Relaxed structures from a DFT study of BBr3 adsorbed on Mo(110)

They can include metastable forms and reference structures, such as a clean host or a free molecule. Learned potentials proposed many of the starting structures, and made any amorphous part.

A slab (BBr3Mo64), relaxed in rev-vdW-DF2 with the first 32 atoms held:
68
Lattice="10.9074 0 0 -3.6358 10.2836 0 0 0 25" pbc="T T F"
Mo 0 0 6
Mo 2.727 0 6
Mo 5.454 0 6
Mo 8.181 0 6
Mo -0.909 2.571 6
Mo 1.818 2.571 6
Mo 4.545 2.571 6
Mo 7.272 2.571 6
Mo -1.818 5.142 6
Mo 0.909 5.142 6
Mo 3.636 5.142 6
Mo 6.363 5.142 6
Mo -2.727 7.713 6
Mo 0 7.713 6
Mo 2.727 7.713 6
Mo 5.454 7.713 6
Mo 0.909 1.285 8.226
Mo 3.636 1.285 8.226
Mo 6.363 1.285 8.226
Mo 9.089 1.285 8.226
Mo 0 3.856 8.226
Mo 2.727 3.856 8.226
Mo 5.454 3.856 8.226
Mo 8.181 3.856 8.226
Mo -0.909 6.427 8.226
Mo 1.818 6.427 8.226
Mo 4.545 6.427 8.226
Mo 7.272 6.427 8.226
Mo -1.818 8.998 8.226
Mo 0.909 8.998 8.226
Mo 3.636 8.998 8.226
Mo 6.363 8.998 8.226
Mo 9.991 2.546 10.446
Mo 7.269 2.565 10.448
Mo 0.916 5.157 10.432
Mo 2.758 7.735 10.432
Mo 4.531 10.279 10.441
Mo 2.724 0.005 10.455
Mo 5.451 0.007 10.454
Mo 1.794 2.574 10.482
Mo 4.523 2.582 10.482
Mo -1.808 5.133 10.472
Mo 3.635 5.143 10.493
Mo 6.356 5.146 10.472
Mo -2.717 7.707 10.465
Mo 0.003 7.717 10.461
Mo 5.462 7.728 10.453
Mo -3.636 10.281 10.478
Mo 3.631 1.289 12.592
Mo 6.381 1.277 12.605
Mo 9.047 1.317 12.595
Mo 5.529 3.789 12.636
Mo 8.104 3.91 12.61
Mo 4.509 6.449 12.65
Mo 7.304 6.428 12.595
Mo 1.807 6.514 12.598
Mo -1.817 8.978 12.609
Mo 0.876 9.021 12.596
Mo 3.633 8.971 12.587
Mo 6.359 8.98 12.581
Mo 1.002 1.204 12.651
Mo -0.033 3.816 12.67
Mo 2.642 3.954 12.702
Mo -0.87 6.383 12.667
B 0.815 5.245 14.077
Br -0.407 2.083 14.696
Br 4.327 4.732 14.725
Br 0.808 5.457 16.012

A slab (BBr3Mo64), relaxed in rev-vdW-DF2 with the first 32 atoms held:
68
Lattice="10.9074 0 0 -3.6358 10.2836 0 0 0 25" pbc="T T F"
Mo 0 0 6
Mo 2.727 0 6
Mo 5.454 0 6
Mo 8.181 0 6
Mo -0.909 2.571 6
Mo 1.818 2.571 6
Mo 4.545 2.571 6
Mo 7.272 2.571 6
Mo -1.818 5.142 6
Mo 0.909 5.142 6
Mo 3.636 5.142 6
Mo 6.363 5.142 6
Mo -2.727 7.713 6
Mo 0 7.713 6
Mo 2.727 7.713 6
Mo 5.454 7.713 6
Mo 0.909 1.285 8.226
Mo 3.636 1.285 8.226
Mo 6.363 1.285 8.226
Mo 9.089 1.285 8.226
Mo 0 3.856 8.226
Mo 2.727 3.856 8.226
Mo 5.454 3.856 8.226
Mo 8.181 3.856 8.226
Mo -0.909 6.427 8.226
Mo 1.818 6.427 8.226
Mo 4.545 6.427 8.226
Mo 7.272 6.427 8.226
Mo -1.818 8.998 8.226
Mo 0.909 8.998 8.226
Mo 3.636 8.998 8.226
Mo 6.363 8.998 8.226
Mo 0 0 10.462
Mo 2.728 0 10.464
Mo 5.454 0 10.456
Mo -0.91 2.572 10.464
Mo 1.818 2.571 10.469
Mo 4.546 2.57 10.464
Mo 7.271 2.571 10.458
Mo -1.819 5.142 10.456
Mo 0.908 5.142 10.464
Mo 3.636 5.141 10.462
Mo 6.355 5.146 10.467
Mo 0 7.713 10.458
Mo 2.734 7.708 10.468
Mo 5.454 7.713 10.459
Mo 8.174 7.718 10.468
Mo 4.552 10.279 10.468
Mo 0.917 1.297 12.601
Mo 3.642 1.281 12.599
Mo 6.361 1.288 12.605
Mo 9.087 1.303 12.589
Mo 2.719 3.845 12.601
Mo 5.456 3.84 12.589
Mo -0.005 3.86 12.599
Mo 8.183 3.854 12.605
Mo -0.906 6.426 12.605
Mo 1.801 6.424 12.589
Mo 7.295 6.41 12.572
Mo -1.802 9.002 12.589
Mo 0.906 8.999 12.605
Mo 3.61 9.016 12.572
Mo 4.546 6.426 12.663
Mo 6.364 8.997 12.663
Br 4.483 6.343 15.396
Br 6.421 9.087 15.397
B 5.453 7.714 16.357
Br 5.451 7.714 18.254

A slab (BBr3Mo64), relaxed in rev-vdW-DF2 with the first 32 atoms held:
68
Lattice="10.9074 0 0 -3.6358 10.2836 0 0 0 25" pbc="T T F"
Mo 0 0 6
Mo 2.727 0 6
Mo 5.454 0 6
Mo 8.181 0 6
Mo -0.909 2.571 6
Mo 1.818 2.571 6
Mo 4.545 2.571 6
Mo 7.272 2.571 6
Mo -1.818 5.142 6
Mo 0.909 5.142 6
Mo 3.636 5.142 6
Mo 6.363 5.142 6
Mo -2.727 7.713 6
Mo 0 7.713 6
Mo 2.727 7.713 6
Mo 5.454 7.713 6
Mo 0.909 1.285 8.226
Mo 3.636 1.285 8.226
Mo 6.363 1.285 8.226
Mo 9.089 1.285 8.226
Mo 0 3.856 8.226
Mo 2.727 3.856 8.226
Mo 5.454 3.856 8.226
Mo 8.181 3.856 8.226
Mo -0.909 6.427 8.226
Mo 1.818 6.427 8.226
Mo 4.545 6.427 8.226
Mo 7.272 6.427 8.226
Mo -1.818 8.998 8.226
Mo 0.909 8.998 8.226
Mo 3.636 8.998 8.226
Mo 6.363 8.998 8.226
Mo 5.454 0.002 10.443
Mo 7.286 2.583 10.446
Mo -0.014 7.677 10.416
Mo 7.248 10.276 10.438
Mo 2.714 0.003 10.484
Mo 8.168 0.021 10.467
Mo -0.894 2.561 10.472
Mo 1.829 2.566 10.478
Mo 4.553 2.57 10.471
Mo 0.907 5.128 10.452
Mo 6.362 5.149 10.453
Mo 9.09 5.128 10.462
Mo 3.632 5.165 10.455
Mo 2.724 7.714 10.501
Mo 5.437 7.727 10.482
Mo 8.175 7.714 10.458
Mo 0.888 1.297 12.642
Mo 9.153 1.284 12.61
Mo 2.718 3.836 12.599
Mo -0.058 3.905 12.612
Mo 5.452 3.908 12.585
Mo 8.196 3.874 12.583
Mo -0.88 6.436 12.598
Mo 1.786 6.447 12.65
Mo 4.64 6.375 12.636
Mo 7.271 6.446 12.603
Mo -1.848 8.997 12.588
Mo 0.824 8.968 12.626
Mo 6.354 9.01 12.589
Mo 3.715 1.217 12.675
Mo 6.422 1.358 12.659
Mo 3.539 9.036 12.686
B 5.382 0.006 14.004
Br 2.329 2.212 14.724
Br 3.356 7.178 14.738
Br 6.243 1.027 15.486

A slab (BBr3Mo64), relaxed in rev-vdW-DF2 with the first 32 atoms held:
68
Lattice="10.9074 0 0 -3.6358 10.2836 0 0 0 25" pbc="T T F"
Mo 0 0 6
Mo 2.727 0 6
Mo 5.454 0 6
Mo 8.181 0 6
Mo -0.909 2.571 6
Mo 1.818 2.571 6
Mo 4.545 2.571 6
Mo 7.272 2.571 6
Mo -1.818 5.142 6
Mo 0.909 5.142 6
Mo 3.636 5.142 6
Mo 6.363 5.142 6
Mo -2.727 7.713 6
Mo 0 7.713 6
Mo 2.727 7.713 6
Mo 5.454 7.713 6
Mo 0.909 1.285 8.226
Mo 3.636 1.285 8.226
Mo 6.363 1.285 8.226
Mo 9.089 1.285 8.226
Mo 0 3.856 8.226
Mo 2.727 3.856 8.226
Mo 5.454 3.856 8.226
Mo 8.181 3.856 8.226
Mo -0.909 6.427 8.226
Mo 1.818 6.427 8.226
Mo 4.545 6.427 8.226
Mo 7.272 6.427 8.226
Mo -1.818 8.998 8.226
Mo 0.909 8.998 8.226
Mo 3.636 8.998 8.226
Mo 6.363 8.998 8.226
Mo 8.194 0.036 10.416
Mo 0.895 5.13 10.446
Mo -2.704 7.721 10.438
Mo 2.726 7.711 10.443
Mo 4.548 2.548 10.454
Mo -0.909 2.585 10.463
Mo 1.819 2.564 10.453
Mo 7.273 2.585 10.453
Mo 3.627 5.143 10.471
Mo 6.351 5.147 10.478
Mo 9.074 5.152 10.472
Mo 0.013 7.692 10.468
Mo 5.466 7.709 10.485
Mo -3.631 10.283 10.459
Mo -0.892 10.27 10.483
Mo 1.821 10.282 10.5
Mo 0.91 1.267 12.603
Mo 3.541 1.336 12.636
Mo 9.06 1.277 12.598
Mo -0.016 3.838 12.584
Mo 2.728 3.805 12.586
Mo 8.239 3.808 12.611
Mo 5.462 3.876 12.599
Mo -0.973 6.428 12.611
Mo 7.293 6.416 12.642
Mo -1.809 8.986 12.589
Mo 3.721 9.03 12.626
Mo 6.393 8.999 12.588
Mo 6.395 1.266 12.651
Mo 1.759 6.354 12.659
Mo 4.465 6.496 12.676
Mo 1.006 8.96 12.686
B 2.799 7.706 14.002
Br 4.823 0.534 14.739
Br 5.852 5.5 14.723
Br 1.931 6.688 15.482
